Relaxed structures from a DFT study of one Ni atom on free-standing monolayer 1T-HfSe2 with one Se vacancy in the upper face

They can include metastable forms and reference structures, such as a clean host or a free molecule. Learned potentials proposed many of the starting structures, and made any amorphous part.

A slab (Hf16NiSe31, net moment 2 μB), relaxed in r2SCAN+rVV10:
48
Lattice="15.019 0 0 -7.5095 13.0068 0 0 0 17" pbc="T T F"
Se 11.063 2.158 6.79
Ni 13.084 3.302 6.822
Se 0.022 2.053 6.945
Se 3.933 2.241 6.862
Se -1.861 5.567 6.913
Se 7.526 8.455 6.884
Se 7.51 2.173 7.045
Se 1.907 5.407 6.981
Se 5.666 5.397 7.041
Se 9.401 5.391 7.023
Se -3.752 8.653 7.038
Se 0.005 8.68 7.008
Se 3.783 8.654 7.027
Se -1.852 11.921 7.018
Se 1.884 11.903 7.034
Se -5.69 11.935 7.074
Se 5.72 11.952 7.106
Hf 2.164 1.239 8.279
Hf 7.532 10.477 8.32
Hf 12.872 1.24 8.367
Hf -0.029 4.296 8.495
Hf 1.853 7.575 8.536
Hf 5.74 1.054 8.629
Hf 9.374 1.081 8.609
Hf 11.294 4.328 8.564
Hf 3.773 4.397 8.591
Hf 5.593 7.505 8.62
Hf 9.471 7.486 8.625
Hf -1.847 7.57 8.598
Hf -3.714 10.812 8.56
Hf 0.015 10.83 8.587
Hf 3.739 10.813 8.569
Hf 7.532 4.304 8.654
Se 3.667 0.05 10.044
Se 1.863 3.145 10.021
Se 11.313 0.01 10.086
Se 9.416 3.244 10.146
Se 0.011 6.454 10.102
Se -1.889 9.75 10.147
Se 1.902 9.73 10.146
Se 5.717 9.77 10.07
Se 9.335 9.773 10.077
Se 5.621 3.237 10.16
Se 13.188 3.154 10.157
Se -3.715 6.459 10.189
Se 3.731 6.487 10.183
Se 7.522 6.494 10.156
Se 0.026 12.986 10.21

A slab (Hf16NiSe31, net moment 2 μB), relaxed in r2SCAN+rVV10:
48
Lattice="15.019 0 0 -7.5095 13.0068 0 0 0 17" pbc="T T F"
Se 0.025 2.172 6.891
Se 3.879 2.242 6.866
Se 11.082 2.261 6.859
Se 7.498 8.47 6.858
Se -0.01 8.668 6.947
Se -5.618 11.946 6.89
Se 5.651 11.936 6.947
Se 7.495 2.188 7.021
Se -1.902 5.415 6.958
Se 1.899 5.428 6.973
Se 5.641 5.4 7.02
Se 9.354 5.402 7.008
Se 3.748 8.63 6.954
Se -3.772 8.656 6.957
Se -1.861 11.941 6.973
Se 1.836 11.942 6.954
Hf 12.996 1.278 8.233
Hf 7.602 10.619 8.231
Hf 2.082 1.204 8.251
Hf -0.003 4.355 8.494
Hf -1.877 7.59 8.498
Hf 1.861 7.581 8.519
Hf -3.742 10.83 8.493
Hf -0.015 10.831 8.519
Hf 3.653 10.783 8.454
Hf 5.697 1.075 8.579
Hf 9.38 1.087 8.572
Hf 7.498 4.331 8.636
Hf 3.778 4.399 8.579
Hf 11.233 4.394 8.557
Hf 9.418 7.534 8.556
Hf 5.629 7.583 8.57
Ni 5.791 12.017 9.316
Se 3.647 0.026 10.002
Se 1.844 3.148 10.002
Se 13.171 3.189 10.014
Se 9.345 9.816 10.012
Se 11.318 0.054 10.051
Se 5.614 3.244 10.138
Se 9.406 3.25 10.136
Se -3.735 6.518 10.138
Se -0.008 6.49 10.071
Se 3.728 6.512 10.141
Se 7.516 6.524 10.134
Se -1.895 9.758 10.071
Se 1.878 9.758 10.087
Se 5.704 9.777 10.05
Se -0.009 12.982 10.142

A slab (Hf16NiSe31, net moment 2 μB), relaxed in r2SCAN+rVV10:
48
Lattice="15.019 0 0 -7.5095 13.0068 0 0 0 17" pbc="T T F"
Se 3.86 2.231 6.841
Se 11.155 2.231 6.841
Se 7.508 8.549 6.841
Se -0.003 2.27 6.879
Se -5.548 11.873 6.879
Se 5.543 11.874 6.879
Se 7.507 2.188 7.009
Se -1.895 5.436 6.995
Se 1.89 5.436 6.995
Se 5.647 5.411 7.008
Se 9.368 5.411 7.008
Se -3.751 8.652 6.995
Se -0.002 8.673 6.979
Se 3.747 8.652 6.995
Se -1.859 11.93 6.995
Se 1.855 11.93 6.995
Ni -0.002 0.001 7.33
Hf 2.084 1.206 8.327
Hf 12.931 1.206 8.328
Hf 7.508 10.599 8.328
Hf -0.001 4.347 8.516
Hf -3.75 10.835 8.516
Hf 3.746 10.836 8.516
Hf 5.678 1.068 8.561
Hf 9.336 1.069 8.561
Hf 7.508 4.335 8.63
Hf 3.764 4.387 8.56
Hf 11.252 4.386 8.561
Hf -1.866 7.597 8.56
Hf 1.86 7.598 8.56
Hf 5.592 7.554 8.56
Hf 9.421 7.553 8.561
Hf -0.002 10.824 8.56
Se 3.681 0.033 10.042
Se 11.334 0.033 10.043
Se 1.866 3.175 10.042
Se 13.148 3.175 10.043
Se 5.693 9.803 10.043
Se 9.321 9.803 10.043
Se 5.611 3.243 10.116
Se 9.402 3.243 10.116
Se -0.002 6.475 10.111
Se 7.507 6.526 10.116
Se -1.906 9.771 10.111
Se 1.901 9.772 10.112
Se 7.507 0 10.159
Se -3.756 6.506 10.159
Se 3.752 6.505 10.158

A slab (Hf16NiSe31, net moment 2 μB), relaxed in r2SCAN+rVV10:
48
Lattice="15.019 0 0 -7.5095 13.0068 0 0 0 17" pbc="T T F"
Se 5.528 11.865 6.743
Se 0.016 2.131 7.037
Se 3.874 2.24 7.017
Se 11.146 2.196 7.014
Se 7.473 8.559 7.014
Se -5.658 11.959 7.037
Se 7.495 2.192 7.139
Se -1.9 5.41 7.094
Se 1.896 5.419 7.107
Se 5.644 5.399 7.139
Se 9.373 5.414 7.137
Se -3.777 8.66 7.094
Se -0.011 8.667 7.107
Se 3.745 8.655 7.108
Se -1.871 11.943 7.107
Se 1.857 11.926 7.108
Hf 13.076 1.03 8.368
Hf 2.077 1.202 8.39
Hf 7.427 10.813 8.368
Hf 9.417 1.076 8.647
Hf -0.007 4.335 8.625
Hf -1.878 7.59 8.649
Hf 5.638 7.621 8.647
Hf -3.761 10.837 8.625
Hf 3.868 10.907 8.601
Hf 5.715 1.068 8.705
Hf 7.509 4.338 8.74
Hf 11.257 4.329 8.679
Hf 3.78 4.419 8.705
Hf 1.884 7.618 8.667
Hf 9.376 7.588 8.679
Hf 0.027 10.833 8.667
Ni 5.914 12.088 9.94
Se 3.65 0.031 10.136
Se 1.849 3.15 10.136
Se 13.172 3.1 10.092
Se 9.269 9.861 10.092
Se 11.248 0.042 10.227
Se 9.404 3.233 10.241
Se -0.021 6.471 10.198
Se 7.5 6.531 10.241
Se 11.254 6.5 10.219
Se 5.658 9.724 10.227
Se -1.919 9.757 10.198
Se 1.908 9.775 10.189
Se 5.618 3.246 10.257
Se 3.726 6.514 10.252
Se -0.007 12.981 10.252

A slab (Hf16NiSe31, net moment 2 μB), relaxed in r2SCAN+rVV10:
48
Lattice="15.019 0 0 -7.5095 13.0068 0 0 0 17" pbc="T T F"
Se -0.019 2.228 6.827
Se -5.593 11.88 6.828
Se 5.552 11.879 6.826
Se 3.784 2.186 6.985
Se 11.194 2.187 6.983
Se -1.928 5.417 7.012
Se 1.887 5.416 7.011
Se -3.785 8.634 7.012
Se 3.745 8.634 7.011
Se 7.49 8.605 6.984
Se -0.02 8.662 7.025
Se -1.878 11.938 7.013
Se 1.837 11.938 7.011
Se 7.489 2.173 7.078
Se 5.623 5.404 7.077
Se 9.354 5.405 7.077
Hf 1.796 1.04 8.357
Hf 13.181 1.042 8.353
Hf 7.489 10.9 8.355
Hf -0.015 4.318 8.51
Hf -3.785 10.831 8.51
Hf 3.745 10.835 8.51
Hf 5.591 1.07 8.597
Hf 9.383 1.072 8.595
Hf 3.728 4.313 8.593
Hf 11.26 4.313 8.591
Hf -1.899 7.579 8.581
Hf 1.862 7.579 8.58
Hf 5.621 7.593 8.593
Hf 9.358 7.591 8.596
Hf -0.019 10.831 8.577
Hf 7.494 4.32 8.666
Ni 7.486 12.998 9.817
Se 1.798 3.134 10.055
Se 13.179 3.133 10.053
Se -0.019 6.463 10.104
Se 3.727 6.499 10.146
Se 11.252 6.498 10.146
Se -1.925 9.761 10.106
Se 1.884 9.762 10.104
Se 5.676 9.852 10.054
Se 9.302 9.853 10.055
Se -3.898 13.002 10.055
Se -0.02 12.988 10.146
Se 3.859 13.002 10.053
Se 5.585 3.229 10.174
Se 9.393 3.228 10.174
Se 7.489 6.526 10.174
